Relaxed point defects in MoSSe (Pmma)

Each is one defect in a periodic cell, named by the atoms that it adds and removes. Nearby atoms may have rearranged, and its site needn't be the most stable one. Unless it was free, the lattice is the bulk crystal's, which may come from another functional.

Se in place of one Mo atom (Mo23S24Se25, charge -1, atomic moments summing to 0.8 μB), loosely relaxed in r2SCAN+rVV10:
72
Lattice="0 0 11.2061 0 -9.7167 5.603 12.8131 0 0" pbc="T T T"
Se 3.204 -0.035 1.273
S 8.067 -0.003 1.821
S 11.153 -0.002 1.822
Mo 3.204 -3.33 1.936
Mo 9.608 -3.238 3.66
Mo 9.61 -0.001 3.659
S 1.658 -6.442 3.777
S 4.748 -6.441 3.778
S 1.674 -3.203 3.775
S 4.732 -3.202 3.776
Se 7.932 -4.858 4.625
Se 11.286 -4.858 4.624
Se 7.928 -1.617 4.623
Se 11.29 -1.617 4.622
Mo 3.203 -8.035 4.662
Mo 3.203 -4.825 4.684
Mo 3.202 -1.594 4.731
Mo 9.61 -8.1 6.522
Se 1.469 -7.947 6.546
Se 4.937 -7.947 6.545
Mo 9.611 -4.861 6.522
Mo 9.61 -1.621 6.519
Se 1.505 -4.806 6.563
Se 4.901 -4.805 6.563
Se 1.518 -1.604 6.611
Se 4.887 -1.604 6.609
S 8.069 -6.481 7.425
S 11.153 -6.481 7.424
S 8.069 -3.242 7.423
S 11.152 -3.24 7.423
S 8.068 -0.002 7.422
S 11.152 -0.002 7.421
Mo 3.203 -6.373 7.536
Mo 3.203 -3.222 7.55
Mo 9.611 -6.482 9.262
Mo 9.611 -3.241 9.26
Mo 9.611 -0.001 9.257
S 1.674 -6.504 9.385
S 4.733 -6.503 9.384
S 1.657 -3.268 9.367
S 4.749 -3.267 9.367
S 1.667 -9.708 9.469
S 4.736 -9.709 9.466
Se 7.929 -8.099 10.226
Se 11.292 -8.1 10.226
Se 7.934 -4.86 10.227
Se 11.288 -4.86 10.227
Se 7.935 -1.619 10.225
Se 11.286 -1.619 10.225
Mo 3.204 -8.114 10.346
Mo 3.204 -4.883 10.28
Mo 3.204 -1.677 10.267
Mo 9.61 -8.1 12.123
Mo 9.61 -4.86 12.126
Se 1.442 -1.786 12.134
Se 4.966 -1.786 12.135
Mo 9.61 -1.621 12.125
Se 1.522 -8.102 12.222
Se 4.885 -8.102 12.224
Se 1.513 -4.908 12.166
Se 4.895 -4.907 12.165
S 8.069 -6.481 13.026
S 11.151 -6.481 13.027
S 8.068 -3.241 13.028
S 11.151 -3.24 13.029
Mo 3.203 -9.711 13.175
Mo 3.204 -6.476 13.156
Mo 9.61 -6.479 14.864
S 1.661 -9.714 15.014
S 4.746 -9.713 15.014
Se 7.934 -8.099 15.828
Se 11.286 -8.099 15.829

Mo in place of one S atom (Mo25S23Se24, charge +2), relaxed in r2SCAN+rVV10:
72
Lattice="0 0 11.2061 0 -9.7167 5.603 12.8131 0 0" pbc="T T T"
Se 4.812 -1.58 1.025
Se 1.471 -1.607 1.078
S 8.091 -0.001 1.763
S 11.176 -0.002 1.771
Mo 3.18 -3.243 1.954
Mo 9.66 -3.24 3.601
Mo 9.625 0 3.598
S 1.622 -6.468 3.793
S 4.694 -6.5 3.803
S 4.775 -3.293 3.757
S 1.666 -3.209 3.787
Se 7.979 -4.854 4.572
Se 11.33 -4.86 4.572
Se 7.977 -1.627 4.578
Se 11.328 -1.589 4.558
Mo 3.134 -8.107 4.719
Mo 3.18 -4.857 4.703
Mo 3.276 -1.652 4.706
Mo 9.642 -8.094 6.475
Mo 9.654 -4.854 6.47
Mo 9.661 -1.615 6.475
Se 4.812 -8.134 6.625
Se 1.495 -4.865 6.592
Se 4.855 -4.846 6.595
Se 1.422 -1.577 6.575
Se 4.879 -1.606 6.648
Se 1.467 -8.113 6.677
S 8.105 -6.47 7.375
S 11.19 -6.476 7.368
S 8.113 -3.233 7.371
S 11.195 -3.238 7.378
S 8.116 0 7.373
S 11.195 0 7.387
Mo 3.164 -3.229 7.547
Mo 3.178 -6.478 7.56
Mo 3.129 -9.715 7.707
Mo 9.654 -6.474 9.205
Mo 9.65 -3.237 9.212
S 4.786 -9.71 9.427
S 1.665 -6.516 9.397
S 4.776 -6.422 9.359
S 1.621 -3.245 9.398
S 4.691 -3.212 9.402
Mo 1.369 -9.714 10.111
Se 7.976 -8.088 10.182
Se 11.328 -8.123 10.157
Se 7.975 -4.859 10.176
Se 11.327 -4.853 10.175
Se 7.966 -1.62 10.177
Se 11.319 -1.618 10.185
Mo 3.28 -8.059 10.318
Mo 3.181 -4.859 10.3
Mo 3.135 -1.605 10.321
Mo 9.662 -8.101 12.077
Mo 9.652 -4.864 12.073
Mo 9.641 -1.625 12.077
Se 1.413 -8.124 12.181
Se 1.499 -4.857 12.189
Se 4.856 -4.872 12.19
Se 4.889 -8.114 12.254
S 8.113 -6.485 12.974
S 11.197 -6.479 12.98
S 8.106 -3.25 12.979
S 11.192 -3.243 12.967
Mo 3.173 -6.492 13.146
Mo 3.149 -9.712 13.179
Mo 9.647 -9.715 14.821
Mo 9.652 -6.479 14.814
S 1.592 -9.714 15.02
S 4.672 -9.715 15.032
Se 7.967 -8.093 15.781
Se 11.32 -8.095 15.789

Mo in place of one S atom (Mo25S23Se24, charge -2, atomic moments summing to 1.6 μB), loosely relaxed in r2SCAN+rVV10:
72
Lattice="0 0 11.2061 0 -9.7167 5.603 12.8131 0 0" pbc="T T T"
Se 4.835 -1.6 1.046
Se 1.482 -1.62 1.107
S 8.058 -0.001 1.776
S 11.147 0 1.774
Mo 3.195 -3.277 1.977
Mo 9.605 -3.233 3.608
S 4.839 -3.374 3.736
S 1.617 -6.514 3.802
S 4.73 -6.546 3.806
S 1.628 -3.348 3.77
Mo 1.723 -0.004 4.467
Se 7.931 -4.858 4.579
Se 11.283 -4.855 4.579
Se 7.924 -1.614 4.579
Se 11.308 -1.601 4.563
Mo 3.151 -8.106 4.744
Mo 3.201 -4.924 4.66
Mo 3.244 -1.911 4.719
Mo 9.602 -8.094 6.477
Mo 9.608 -4.859 6.479
Mo 9.619 -1.615 6.47
Se 4.833 -8.116 6.65
Se 1.528 -4.856 6.575
Se 4.85 -4.838 6.585
Se 1.45 -1.62 6.586
Se 1.478 -8.101 6.706
Se 4.855 -1.598 6.655
S 8.06 -6.476 7.378
S 11.15 -6.477 7.378
S 8.068 -3.234 7.373
S 11.152 -3.241 7.379
S 8.075 -0.001 7.374
S 11.162 0.001 7.38
Mo 3.135 -9.715 7.633
Mo 3.189 -6.438 7.581
Mo 3.174 -3.21 7.577
Mo 3.116 -0.003 7.641
Mo 9.604 -9.714 9.217
Mo 9.604 -6.481 9.212
Mo 9.606 -3.23 9.216
Mo 9.61 0 9.217
S 4.834 -6.34 9.332
S 1.628 -6.363 9.376
S 1.618 -3.203 9.411
S 4.728 -3.168 9.407
S 4.555 -9.715 9.521
S 1.585 0.001 9.478
Se 7.922 -8.098 10.182
Se 11.308 -8.109 10.166
Se 7.93 -4.853 10.182
Se 11.283 -4.855 10.18
Se 7.922 -1.613 10.182
Se 11.287 -1.616 10.186
Mo 3.238 -7.809 10.312
Mo 3.204 -4.788 10.263
Mo 3.15 -1.606 10.347
Mo 9.617 -8.1 12.073
Mo 9.608 -4.859 12.082
Mo 9.603 -1.622 12.079
Se 1.45 -8.096 12.182
Se 4.853 -8.127 12.247
Se 1.536 -4.867 12.181
Se 4.853 -4.884 12.187
S 8.066 -6.485 12.978
S 11.151 -6.477 12.983
S 8.061 -3.244 12.981
S 11.15 -3.24 12.98
Mo 3.181 -6.512 13.182
Mo 9.606 -6.481 14.818
S 4.68 -9.715 15.05
Se 7.923 -8.099 15.784
Se 11.286 -8.095 15.789

Mo in place of one S atom (Mo25S23Se24, charge -4), loosely relaxed in r2SCAN+rVV10:
72
Lattice="0 0 11.2061 0 -9.7167 5.603 12.8131 0 0" pbc="T T T"
Se 1.446 -1.589 1.124
Se 4.785 -1.568 1.072
S 8.042 -0.009 1.715
S 11.164 -0.009 1.741
Mo 3.156 -3.236 2.002
Mo 9.596 -0.009 3.529
Mo 9.651 -3.236 3.574
S 1.608 -6.486 3.835
S 4.738 -3.262 3.8
S 1.633 -3.229 3.829
S 4.7 -6.499 3.857
Se 11.406 -1.511 4.507
Se 7.978 -4.863 4.556
Se 11.326 -4.853 4.551
Se 7.973 -1.634 4.569
Mo 3.166 -4.86 4.713
Mo 3.136 -8.105 4.759
Mo 3.209 -1.671 4.764
Mo 9.624 -8.117 6.455
Mo 9.651 -4.871 6.459
Mo 9.665 -1.605 6.47
Se 1.427 -1.549 6.533
Se 1.502 -4.825 6.628
Se 4.83 -4.841 6.629
Se 1.433 -8.106 6.714
Se 4.792 -8.12 6.674
Se 4.872 -1.617 6.66
S 8.11 -3.246 7.345
S 8.106 -0.013 7.346
S 8.099 -6.485 7.363
S 11.188 -6.499 7.355
S 11.196 -3.246 7.351
S 11.223 -0.009 7.365
Mo 3.15 -6.464 7.597
Mo 3.17 -3.199 7.63
Mo 3.088 -9.689 7.719
Mo 9.653 -6.499 9.19
Mo 9.647 -3.254 9.176
Mo 9.646 -0.012 9.175
S 1.64 -6.48 9.432
S 4.731 -6.429 9.403
S 1.589 -3.212 9.436
S 4.649 -9.704 9.495
S 4.698 -3.195 9.456
Se 11.454 -8.256 10.098
Se 7.96 -1.635 10.145
Mo 0.948 -9.626 10.181
Se 7.972 -8.106 10.168
Se 7.977 -4.875 10.154
Se 11.333 -4.882 10.157
Se 11.315 -1.634 10.174
Mo 3.163 -4.828 10.307
Mo 3.207 -8.036 10.385
Mo 3.128 -1.598 10.358
Mo 9.665 -8.138 12.059
Mo 9.653 -4.873 12.059
Mo 9.619 -1.623 12.066
Se 1.428 -8.136 12.181
Se 1.505 -4.867 12.231
Se 4.834 -4.85 12.222
Se 4.878 -8.084 12.274
S 8.114 -6.505 12.942
S 11.202 -6.496 12.946
S 8.096 -3.26 12.961
S 11.188 -3.241 12.954
Mo 3.158 -9.708 13.175
Mo 3.178 -6.49 13.228
Mo 9.648 -6.485 14.773
S 1.594 -9.709 15.025
S 4.665 -9.711 15.052
Se 7.962 -8.105 15.745
Se 11.313 -8.103 15.766

Mo in place of one S atom (Mo25S23Se24, charge +1, atomic moments summing to 0.9 μB), loosely relaxed in r2SCAN+rVV10:
72
Lattice="0 0 11.2061 0 -9.7167 5.603 12.8131 0 0" pbc="T T T"
Se 4.825 -1.591 1.028
Se 1.483 -1.599 1.081
S 8.085 -0.001 1.761
S 11.168 -0.002 1.767
Mo 3.18 -3.241 1.959
Mo 9.655 -3.24 3.601
Mo 9.619 0.001 3.596
S 1.627 -6.473 3.795
S 4.696 -6.49 3.806
S 4.763 -3.278 3.769
S 1.673 -3.186 3.796
Mo 1.27 -0.005 4.375
Se 7.974 -4.854 4.573
Se 11.327 -4.86 4.572
Se 7.971 -1.627 4.579
Se 11.322 -1.589 4.559
Mo 3.148 -8.104 4.726
Mo 3.177 -4.852 4.704
Mo 3.282 -1.615 4.726
Mo 9.635 -8.094 6.473
Mo 9.651 -4.855 6.471
Mo 9.656 -1.615 6.476
Se 4.828 -8.122 6.627
Se 1.499 -4.858 6.596
Se 4.846 -4.846 6.599
Se 1.456 -1.547 6.552
Se 1.478 -8.119 6.679
Se 4.894 -1.613 6.658
S 8.101 -6.469 7.376
S 11.187 -6.479 7.369
S 8.109 -3.235 7.372
S 11.193 -3.238 7.378
S 8.111 -0.001 7.374
S 11.192 -0.001 7.386
Mo 3.177 -6.481 7.564
Mo 3.168 -3.222 7.552
Mo 3.153 -9.711 7.694
Mo 9.651 -6.475 9.206
Mo 9.647 -3.238 9.212
Mo 9.643 0.001 9.217
S 4.789 -9.711 9.431
S 1.667 -6.534 9.403
S 4.762 -6.436 9.373
S 1.625 -3.241 9.401
S 4.693 -3.219 9.406
Se 7.97 -8.088 10.182
Se 11.322 -8.123 10.159
Se 7.971 -4.86 10.177
Se 11.325 -4.855 10.176
Se 7.961 -1.621 10.175
Se 11.317 -1.618 10.184
Mo 3.28 -8.095 10.332
Mo 3.177 -4.863 10.302
Mo 3.148 -1.606 10.328
Mo 9.656 -8.103 12.077
Mo 9.649 -4.864 12.074
Mo 9.635 -1.624 12.075
Se 1.446 -8.163 12.154
Se 1.503 -4.862 12.194
Se 4.85 -4.872 12.194
Se 4.896 -8.106 12.258
S 8.109 -6.484 12.975
S 11.193 -6.479 12.981
S 8.101 -3.25 12.98
S 11.188 -3.241 12.968
Mo 3.174 -6.495 13.15
Mo 3.18 -9.713 13.192
Mo 9.647 -6.479 14.815
S 1.613 -9.712 15.022
S 4.695 -9.714 15.049
Se 7.961 -8.093 15.779
Se 11.318 -8.096 15.788

Mo in place of one S atom (Mo25S23Se24, charge -1, atomic moments summing to 2.7 μB), loosely relaxed in r2SCAN+rVV10:
72
Lattice="0 0 11.2061 0 -9.7167 5.603 12.8131 0 0" pbc="T T T"
Se 4.836 -1.608 1.034
Se 1.487 -1.603 1.095
S 8.061 -0.004 1.765
S 11.149 -0.004 1.773
Mo 3.179 -3.247 1.984
Mo 9.629 -3.24 3.609
Mo 9.596 -0.001 3.602
S 1.623 -6.478 3.821
S 4.705 -6.489 3.834
S 4.745 -3.266 3.802
S 1.656 -3.202 3.82
Mo 1.071 -0.021 4.052
Se 7.948 -4.858 4.579
Se 11.306 -4.86 4.578
Se 7.942 -1.626 4.583
Se 11.312 -1.595 4.558
Mo 3.157 -8.097 4.743
Mo 3.175 -4.858 4.72
Mo 3.234 -1.635 4.737
Mo 9.614 -8.098 6.475
Mo 9.628 -4.858 6.477
Mo 9.636 -1.617 6.477
Se 4.839 -8.099 6.636
Se 1.502 -4.846 6.62
Se 4.841 -4.847 6.622
Se 1.501 -1.572 6.551
Se 1.48 -8.112 6.692
Se 4.881 -1.612 6.656
S 8.078 -6.473 7.38
S 11.165 -6.482 7.376
S 8.088 -3.237 7.377
S 11.171 -3.24 7.383
S 8.09 -0.004 7.377
S 11.176 -0.003 7.388
Mo 3.162 -9.707 7.642
Mo 3.171 -6.469 7.589
Mo 3.171 -3.217 7.59
Mo 9.626 -6.48 9.212
Mo 9.625 -3.24 9.217
Mo 9.624 -0.002 9.219
S 4.711 -9.711 9.442
S 1.65 -6.505 9.426
S 4.741 -6.446 9.405
S 1.62 -3.23 9.426
S 4.703 -3.217 9.432
Se 7.94 -8.093 10.186
Se 11.31 -8.121 10.16
Se 7.945 -4.861 10.182
Se 11.305 -4.859 10.181
Se 7.939 -1.622 10.179
Se 11.301 -1.621 10.188
Mo 3.227 -8.078 10.338
Mo 3.177 -4.851 10.321
Mo 3.154 -1.609 10.344
Mo 9.635 -8.107 12.078
Mo 9.625 -4.865 12.079
Mo 9.615 -1.625 12.079
Se 1.503 -8.133 12.159
Se 1.506 -4.867 12.223
Se 4.847 -4.867 12.219
Se 4.877 -8.1 12.254
S 8.086 -6.489 12.979
S 11.17 -6.483 12.985
S 8.078 -3.251 12.984
S 11.164 -3.243 12.977
Mo 3.175 -9.712 13.195
Mo 3.177 -6.49 13.194
Mo 9.625 -6.481 14.82
S 1.621 -9.711 15.032
S 4.694 -9.712 15.051
Se 7.938 -8.096 15.782
Se 11.301 -8.098 15.791

Mo in place of one Se atom (Mo25S24Se23, charge +2), loosely relaxed in r2SCAN+rVV10:
72
Lattice="0 0 11.2061 0 -9.7167 5.603 12.8131 0 0" pbc="T T T"
S 8.166 0 1.838
Mo 3.107 -3.195 1.928
S 1.561 -3.221 3.744
Mo 9.678 -3.23 3.672
S 1.582 -6.521 3.817
S 4.634 -6.495 3.789
S 4.633 -3.231 3.762
Se 8 -4.854 4.64
Se 11.351 -4.846 4.638
Mo 3.087 -1.596 4.61
Se 8.002 -1.606 4.639
Se 11.349 -1.616 4.646
Mo 3.088 -4.866 4.662
Mo 3.118 -8.126 4.758
Mo 9.678 -8.085 6.539
Mo 9.682 -4.86 6.536
Se 1.448 -1.617 6.541
Se 4.758 -1.622 6.531
Mo 9.673 -1.618 6.541
Se 4.89 -8.109 6.559
Se 1.44 -4.959 6.559
Se 4.763 -4.907 6.553
Mo 0.918 -8.797 6.976
S 11.275 -9.669 7.428
S 8.135 -6.475 7.441
S 11.233 -6.488 7.449
S 8.128 -3.242 7.433
S 11.21 -3.239 7.437
S 11.212 -0.001 7.444
Mo 3.244 -9.685 7.489
Mo 3.112 -6.599 7.508
Mo 3.099 -3.263 7.504
S 8.132 -0.001 7.456
S 1.551 -9.538 9.223
Mo 9.697 -9.706 9.283
S 1.565 -6.5 9.322
S 4.662 -6.462 9.335
Mo 9.672 -6.481 9.281
S 1.587 -3.23 9.342
S 4.657 -3.249 9.323
Mo 9.67 -3.244 9.272
Mo 9.691 -0.002 9.289
S 4.692 -9.699 9.388
Se 7.998 -8.101 10.249
Se 7.99 -4.858 10.248
Se 11.341 -4.859 10.243
Mo 3.11 -4.848 10.243
Mo 3.147 -1.605 10.241
Se 11.353 -1.64 10.226
Mo 3.14 -8.052 10.258
Se 11.342 -8.083 10.266
Se 8.008 -1.615 10.254
Mo 9.675 -4.858 12.144
Se 4.847 -1.656 12.122
Mo 9.708 -1.617 12.136
Se 1.409 -1.512 12.077
Se 1.451 -8.085 12.161
Se 4.797 -8.086 12.182
Mo 9.671 -8.094 12.155
Se 1.454 -4.844 12.169
Se 4.776 -4.847 12.168
S 11.212 -6.475 13.048
S 8.143 -3.225 13.038
S 11.223 -3.245 13.045
Mo 3.105 -9.697 13.133
Mo 3.108 -6.481 13.15
S 8.131 -6.473 13.057
Mo 9.687 -6.473 14.89
S 1.574 -9.688 15.026
S 4.662 -9.688 14.965
Se 8.007 -8.095 15.85
Se 11.382 -8.095 15.872

Mo in place of one Se atom (Mo25S24Se23, charge -2), loosely relaxed in r2SCAN+rVV10:
72
Lattice="0 0 11.2061 0 -9.7167 5.603 12.8131 0 0" pbc="T T T"
Mo 9.696 -1.611 0.937
Se 1.421 -1.487 0.857
Mo 3.135 -3.188 1.937
Mo 3.256 -0.014 1.924
S 1.558 -3.215 3.738
Mo 9.663 -3.202 3.655
S 1.57 -6.526 3.802
S 4.641 -6.492 3.79
S 4.662 -3.251 3.767
Mo 3.094 -4.874 4.646
Se 8.003 -4.843 4.636
Se 11.32 -4.845 4.634
Mo 3.125 -1.613 4.607
Se 7.979 -1.595 4.64
Se 11.347 -1.595 4.644
Mo 3.119 -8.139 4.724
Se 11.405 -8.103 4.676
Mo 9.667 -8.068 6.533
Se 4.759 -4.918 6.547
Se 1.467 -1.63 6.528
Se 4.778 -1.643 6.538
Mo 9.66 -1.607 6.54
Se 4.854 -8.121 6.559
Se 1.442 -4.967 6.558
Mo 9.669 -4.848 6.559
Mo 0.914 -8.825 7.064
S 8.15 -9.707 7.43
S 11.295 -9.639 7.409
S 8.119 -6.468 7.441
S 8.114 -3.229 7.436
S 11.207 -3.223 7.44
Mo 3.096 -6.609 7.532
S 11.229 -6.479 7.454
Mo 3.116 -3.278 7.515
S 1.568 -9.551 9.24
Mo 9.677 -9.695 9.277
S 1.571 -6.516 9.338
S 4.667 -6.471 9.339
Mo 9.658 -6.485 9.279
S 4.679 -3.264 9.33
S 1.591 -3.246 9.347
Mo 9.658 -3.224 9.271
S 4.729 -9.707 9.409
Se 7.974 -8.099 10.244
Se 11.33 -4.854 10.243
Se 7.983 -4.849 10.246
Mo 3.152 -1.615 10.213
Se 11.35 -1.615 10.235
Mo 3.158 -8.062 10.278
Se 11.341 -8.086 10.255
Mo 3.129 -4.859 10.251
Se 7.996 -1.601 10.255
Mo 9.653 -8.084 12.145
Mo 9.661 -4.845 12.146
Se 4.868 -1.656 12.116
Se 1.462 -8.098 12.165
Se 4.818 -8.091 12.194
Se 4.787 -4.851 12.176
Se 1.472 -4.83 12.174
S 8.115 -9.709 13.05
S 11.208 -9.704 13.039
S 8.111 -6.463 13.045
S 11.204 -6.472 13.04
S 8.122 -3.219 13.028
S 11.226 -3.236 13.04
Mo 3.131 -9.713 13.125
Mo 3.123 -6.487 13.148
Mo 9.681 -9.7 14.887
Mo 9.663 -6.49 14.872
S 1.581 -9.699 14.994
S 4.674 -9.7 14.956
Se 7.984 -8.095 15.85

Mo in place of one Se atom (Mo25S24Se23, charge +1, atomic moments summing to 0.9 μB), loosely relaxed in r2SCAN+rVV10:
72
Lattice="0 0 11.2061 0 -9.7167 5.603 12.8131 0 0" pbc="T T T"
Mo 9.697 -1.596 0.929
Se 1.44 -1.516 0.888
Mo 3.126 -3.207 1.937
Mo 9.666 -3.217 3.67
S 1.577 -6.535 3.815
S 4.641 -6.519 3.792
S 4.658 -3.254 3.764
S 1.574 -3.241 3.753
Se 7.986 -4.841 4.637
Se 11.338 -4.835 4.638
Mo 3.119 -1.621 4.616
Se 7.99 -1.594 4.635
Se 11.339 -1.602 4.642
Se 11.367 -8.083 4.661
Mo 3.104 -4.887 4.662
Mo 3.113 -8.149 4.761
Mo 9.658 -8.068 6.536
Mo 9.666 -4.845 6.536
Se 1.46 -1.637 6.536
Se 4.78 -1.644 6.537
Mo 9.661 -1.606 6.538
Se 4.887 -8.122 6.559
Se 1.448 -4.969 6.558
Se 4.778 -4.918 6.554
Mo 0.97 -8.696 6.965
S 8.149 -9.703 7.438
S 11.264 -9.638 7.428
S 8.116 -6.459 7.44
S 11.218 -6.474 7.446
S 8.114 -3.228 7.435
S 11.2 -3.226 7.437
Mo 3.265 -9.715 7.511
Mo 3.118 -6.609 7.507
Mo 3.115 -3.282 7.51
Mo 3.122 -0.002 7.522
S 1.569 -9.597 9.246
Mo 9.682 -9.689 9.28
S 1.57 -6.515 9.328
S 4.668 -6.482 9.343
Mo 9.658 -6.465 9.28
S 4.673 -3.265 9.331
S 1.59 -3.248 9.344
Mo 9.658 -3.228 9.273
S 4.721 -9.713 9.398
Se 7.983 -8.086 10.246
Mo 3.122 -4.865 10.248
Se 7.977 -4.843 10.247
Se 11.332 -4.844 10.242
Mo 3.149 -1.622 10.227
Se 11.346 -1.618 10.225
Mo 3.145 -8.072 10.261
Se 11.334 -8.069 10.26
Se 7.996 -1.599 10.252
Mo 9.659 -8.082 12.149
Mo 9.662 -4.841 12.142
Se 4.864 -1.666 12.122
Se 1.456 -8.102 12.161
Se 4.807 -8.097 12.181
Se 4.782 -4.863 12.176
Se 1.464 -4.849 12.174
S 11.203 -9.705 13.043
S 11.201 -6.461 13.046
S 8.132 -3.209 13.035
S 11.213 -3.228 13.043
S 8.12 -9.705 13.053
S 8.119 -6.459 13.052
Mo 3.115 -6.498 13.151
Mo 9.676 -9.704 14.888
Mo 9.672 -6.461 14.886
S 1.582 -9.715 14.994
S 4.668 -9.709 14.965
Se 7.99 -8.081 15.843

Mo in place of one Se atom (Mo25S24Se23, charge -1, atomic moments summing to 0.9 μB), loosely relaxed in r2SCAN+rVV10:
72
Lattice="0 0 11.2061 0 -9.7167 5.603 12.8131 0 0" pbc="T T T"
Mo 9.696 -1.6 0.927
Se 1.438 -1.492 0.865
Mo 3.131 -3.195 1.942
Mo 3.251 -0.005 1.923
S 1.563 -3.223 3.747
Mo 9.663 -3.213 3.666
S 1.575 -6.534 3.812
S 4.64 -6.508 3.796
S 4.662 -3.255 3.765
Se 7.985 -4.84 4.634
Se 11.332 -4.844 4.635
Mo 3.13 -1.622 4.619
Se 7.984 -1.594 4.632
Se 11.343 -1.6 4.639
Mo 3.118 -8.152 4.741
Mo 3.099 -4.879 4.655
Mo 9.659 -8.067 6.526
Se 4.77 -4.919 6.547
Mo 9.662 -4.844 6.54
Se 1.468 -1.634 6.535
Se 4.784 -1.644 6.543
Mo 9.658 -1.606 6.534
Se 4.865 -8.125 6.564
Se 1.449 -4.97 6.56
Mo 0.929 -8.782 7.065
S 8.151 -9.704 7.43
S 11.284 -9.637 7.408
S 8.115 -6.461 7.438
S 11.216 -6.471 7.445
S 8.111 -3.227 7.433
S 11.2 -3.225 7.436
Mo 3.111 -6.605 7.528
Mo 3.121 -3.283 7.512
Mo 3.133 0 7.526
S 1.579 -9.562 9.249
Mo 9.681 -9.694 9.272
S 1.576 -6.524 9.335
S 4.674 -6.476 9.343
Mo 9.656 -6.467 9.276
S 1.594 -3.253 9.342
S 4.682 -3.271 9.329
Mo 9.655 -3.223 9.271
S 4.729 -9.715 9.409
Se 7.98 -8.091 10.238
Mo 3.128 -4.865 10.248
Se 7.976 -4.842 10.243
Se 11.33 -4.844 10.241
Mo 3.155 -1.626 10.211
Se 11.348 -1.61 10.227
Mo 3.163 -8.066 10.281
Se 11.335 -8.074 10.252
Se 7.992 -1.598 10.251
Mo 9.653 -8.081 12.144
Mo 9.658 -4.845 12.14
Se 4.862 -1.662 12.118
Se 1.466 -8.101 12.167
Se 4.822 -8.094 12.197
Se 4.783 -4.856 12.177
Se 1.472 -4.84 12.175
S 8.115 -9.706 13.048
S 11.2 -9.703 13.04
S 8.111 -6.461 13.044
S 11.198 -6.467 13.043
S 8.129 -3.213 13.032
S 11.214 -3.232 13.041
Mo 3.123 -6.494 13.153
Mo 9.673 -9.698 14.887
Mo 9.66 -6.473 14.877
S 1.586 -9.711 14.996
S 4.674 -9.707 14.963
Se 7.978 -8.085 15.843
Se 11.379 -8.089 15.867
